Relaxed structures from a DFT study of an ordered monolayer of the sulfonic acid C18H38O3S (R-SO3H → RSO3* + H*, R = octadecyl, H* on a surface anion) on bare α-Al2O3(0001)

They can include metastable forms, forms that only their symmetry keeps from distorting, and reference structures, such as a clean host or a free molecule. Many lattices were held, and may come from another functional. Learned potentials proposed many of the starting structures, and made any amorphous part.

A slab (16 Al, 18 C, 38 H, 27 O and 1 S atoms), relaxed in rev-vdW-DF2 with the first 10 atoms held:
100
Lattice="2.6948 7.7793 0 -4.4914 1.5559 0 0 0 54" pbc="T T F"
Al -4.49 1.556 1
Al -0.897 4.668 1
O -1.574 0.59 1.137
O -3.192 2.625 1.137
O -0.621 3.009 1.137
O -2.472 5.258 1.137
O 0.401 5.737 1.137
O -1.519 7.677 1.137
Al -3.592 4.149 2.002
Al 0.001 7.261 2.002
Al -1.794 2.071 2.301
Al 1.797 5.19 2.3
O -0.212 1.609 3.304
O -2.197 3.656 3.291
O 0.609 4.042 3.279
O -1.115 6.301 3.287
O 1.403 6.792 3.31
O -0.271 8.722 3.33
Al -0.903 4.678 4.156
Al 2.693 7.774 4.224
Al 0.899 2.601 4.617
Al 0.009 7.259 4.651
O -2.27 5.124 5.448
O -0.628 3.176 5.47
O 0.256 5.61 5.457
O -1.504 7.911 5.521
O -1.364 0.505 5.577
O -3.434 2.542 5.568
Al -1.873 2.097 6.362
Al -2.665 6.734 6.467
Al -0.836 4.61 6.719
Al -1.739 9.313 6.923
O -1.291 6.134 7.537
O -1.915 3.458 7.639
O 0.668 4.227 7.6
O -2.841 1.043 7.712
O 1.601 6.677 7.748
O -0.05 1.55 8.179
Al -0.03 7.116 8.186
Al -3.197 4.377 8.358
H -0.931 1.781 8.553
O -0.398 6.497 9.92
O -2.493 5.052 9.955
S -1.45 5.796 10.748
H 1.713 6.131 10.696
C -2.279 7.161 11.525
H -0.455 8.322 11.59
O -0.84 4.927 11.724
H -0.617 0.536 11.871
H 1.436 5.173 12.174
C -1.291 8.064 12.263
H -2.83 2.759 12.696
C 2.539 7.805 12.739
H -0.257 2.797 13.029
H -0.855 7.522 13.122
C -3.648 2.528 13.406
H 1.714 7.574 13.438
C 0.208 2.276 13.887
H -2.46 4.998 13.873
H 0.09 5.036 14.19
H -3.17 2.009 14.262
H -0.618 2.046 14.588
C -3.29 4.774 14.569
C 0.56 4.521 15.05
H -2.116 7.261 15.051
H -2.823 4.255 15.431
H 0.414 7.279 15.355
H -0.269 4.287 15.745
C 1.541 5.47 15.74
H 0 0.192 16.188
C 0.893 6.771 16.216
H -1.952 1.763 16.505
H -2.485 6.511 16.604
H 0.068 6.534 16.916
C 1.871 7.733 16.889
H 0.321 2.456 17.346
C -1.477 1.251 17.366
H -1.616 4.029 17.679
H 2.348 7.225 17.75
C -0.501 2.21 18.046
H -2.303 1.011 18.063
C -1.152 3.504 18.537
H 0.667 4.674 18.549
H -0.019 1.694 18.901
H -1.268 6.272 18.859
H -1.983 3.26 19.226
C -0.17 4.444 19.236
C -0.801 5.751 19.718
H 1.031 6.901 19.694
H -0.867 8.529 20
H 0.285 3.919 20.098
H -1.628 5.524 20.418
C 0.199 6.689 20.394
H -1.25 1.381 20.854
C -0.41 8.01 20.864
H 0.658 6.171 21.258
C -2.086 1.152 21.535
H -1.242 7.802 21.563
H -2.541 2.107 21.844
H -1.658 0.678 22.434

A slab (16 Al, 18 C, 38 H, 27 O and 1 S atoms), relaxed in rev-vdW-DF2 with the first 10 atoms held:
100
Lattice="2.6948 7.7793 0 -4.4914 1.5559 0 0 0 54" pbc="T T F"
Al -4.49 1.556 1
Al -0.897 4.668 1
O -1.574 0.59 1.137
O -3.192 2.625 1.137
O -0.621 3.009 1.137
O -2.472 5.258 1.137
O 0.401 5.737 1.137
O -1.519 7.677 1.137
Al -3.592 4.149 2.002
Al 0.001 7.261 2.002
Al -1.796 2.078 2.3
Al -2.692 6.738 2.301
O -0.217 1.633 3.287
O -2.191 3.68 3.31
O 0.627 4.054 3.33
O -1.11 6.277 3.305
O 1.396 6.768 3.291
O -0.29 8.71 3.279
Al -0.005 0.01 4.157
Al -0.9 4.662 4.225
Al 0.001 7.268 4.617
Al -3.585 4.147 4.652
O 1.323 8.236 5.448
O -3.338 2.498 5.457
O -0.606 3.243 5.521
O -1.526 7.843 5.471
O -2.263 5.171 5.578
O 0.159 5.653 5.569
Al 1.72 5.208 6.363
Al -1.767 2.065 6.467
Al -1.735 9.277 6.719
Al -0.841 4.644 6.924
O -0.393 1.466 7.538
O -2.926 1.114 7.6
O 1.676 6.569 7.639
O -1.993 3.565 7.75
O 0.752 4.153 7.714
Al -3.624 4.002 8.189
O -0.949 6.217 8.178
Al 0.396 7.489 8.358
H -1.829 6.444 8.555
O 0.501 1.821 9.922
O 1.098 8.16 9.956
H -1.847 3.045 10.678
S -0.556 1.127 10.751
C -1.384 2.5 11.516
O 0.047 0.264 11.736
H 0.488 3.572 11.662
H -1.364 5.251 11.828
H -2.188 2.076 12.136
C -0.394 3.368 12.293
C -0.996 4.71 12.723
H 0.91 5.726 12.778
H -0.828 7.517 13.063
H -0.034 2.817 13.18
H -1.876 4.545 13.373
C 0.043 5.567 13.448
C -0.467 6.928 13.926
H 1.492 7.833 13.991
H 0.431 5 14.317
H -2.864 1.926 14.365
H -1.343 6.787 14.59
C 0.624 7.705 14.666
C -2.499 1.294 15.199
H -0.483 2.074 15.245
H 0.991 7.092 15.513
H -2.04 4.039 15.612
H -3.362 1.178 15.885
C -1.355 2.005 15.925
C -1.691 3.401 16.449
H 0.35 4.121 16.424
H -1.016 1.374 16.771
H -1.142 6.121 16.843
C -0.499 4.071 17.134
H -2.542 3.34 17.156
H 1.246 6.205 17.603
C -0.79 5.473 17.67
H -0.151 3.429 17.967
H -0.261 8.163 18.148
C 0.423 6.119 18.34
H -1.629 5.424 18.392
H -0.519 0.428 18.856
C 0.132 7.495 18.939
H 0.803 5.447 19.134
H -2.01 2.408 19.329
C 1.351 8.147 19.593
H -0.68 7.404 19.687
C -1.629 1.764 20.147
H 0.416 2.473 20.056
H 1.724 7.496 20.408
H -1.069 4.466 20.463
C -0.414 2.434 20.789
H -2.449 1.705 20.889
H 1.359 4.57 21.233
C -0.701 3.846 21.302
H -0.046 1.807 21.625
C 0.515 4.516 21.942
H -1.53 3.806 22.033
H 0.288 5.543 22.27
H 0.863 3.95 22.822

A slab (16 Al, 18 C, 38 H, 27 O and 1 S atoms), relaxed in rev-vdW-DF2 with the first 10 atoms held:
100
Lattice="2.6948 7.7793 0 -4.4914 1.5559 0 0 0 54" pbc="T T F"
Al -4.49 1.556 1
Al -0.897 4.668 1
O -1.574 0.59 1.137
O -3.192 2.625 1.137
O -0.621 3.009 1.137
O -2.472 5.258 1.137
O 0.401 5.737 1.137
O -1.519 7.677 1.137
Al -3.592 4.149 2.002
Al 0.001 7.261 2.002
Al -1.797 2.078 2.297
Al -2.694 6.738 2.304
O -0.225 1.638 3.285
O -2.189 3.674 3.309
O 0.617 4.047 3.319
O -1.107 6.273 3.318
O 1.398 6.772 3.295
O -0.286 8.709 3.273
Al -4.481 1.577 4.156
Al -0.9 4.65 4.225
Al 0.009 7.246 4.616
Al 0.89 2.6 4.653
O -1.527 7.888 5.439
O -3.397 2.523 5.453
O -2.3 5.163 5.544
O 1.289 8.254 5.459
O -0.609 3.239 5.57
O 0.219 5.588 5.574
Al -2.609 6.785 6.368
Al -1.842 2.075 6.477
Al 2.606 7.762 6.734
Al -0.923 4.64 6.893
O -3.05 1.138 7.528
O -0.502 1.46 7.648
O -2.075 3.538 7.666
O -1.314 6.214 7.726
O 1.466 6.582 7.657
O 0.51 3.96 8.188
Al -0.033 7.36 8.172
Al -3.616 3.7 8.397
H 1.188 4.575 8.551
O 0.032 8.028 9.918
O -3.487 2.663 9.971
S -3.053 1.454 10.752
H 1.922 6.984 10.771
H -1.079 6.617 11.626
C -1.824 8.647 11.574
O -2.015 1.777 11.698
H 0.916 5.024 11.927
H -0.359 0.129 12.233
C -1.58 7.327 12.306
H -2.175 4.657 12.747
C 1.601 5.146 12.791
H -0.174 3.019 13.072
H -0.897 7.491 13.159
C -2.679 5.341 13.457
H 1.092 5.832 13.493
H -3.265 2.661 13.935
C 0.507 3.147 13.934
H -1.29 1.054 14.232
H -1.986 5.457 14.314
C -3.786 3.352 14.624
H -0.006 3.839 14.63
C -0.608 1.17 15.097
H -1.715 8.45 15.112
H 0.26 6.877 15.404
H -3.107 3.478 15.492
H -1.121 1.871 15.785
C 2.263 7.601 15.795
H 1.619 4.925 16.249
C 0.947 6.983 16.267
H -0.886 4.895 16.559
H -4.243 1.497 16.662
C 1.117 5.624 16.945
H 0.443 7.682 16.963
H 0.478 2.952 17.409
C -0.199 5.008 17.422
H -2.019 2.906 17.737
H 1.804 5.731 17.808
C -0.021 3.653 18.106
H -0.702 5.708 18.116
H -0.62 0.99 18.604
C -1.33 3.034 18.596
H -0.435 8.706 18.92
H 0.674 3.766 18.962
C -1.136 1.687 19.293
H -1.836 3.737 19.286
C -2.438 1.047 19.778
H 0.984 6.788 19.751
H -1.511 6.68 20.071
H -0.452 1.819 20.155
H -2.947 1.735 20.481
C 0.466 7.47 20.453
H -0.085 4.758 20.933
C -0.828 6.811 20.933
H 1.152 7.593 21.314
C -0.594 5.462 21.613
H -1.35 7.493 21.629
H -1.541 4.996 21.931
H 0.041 5.575 22.507
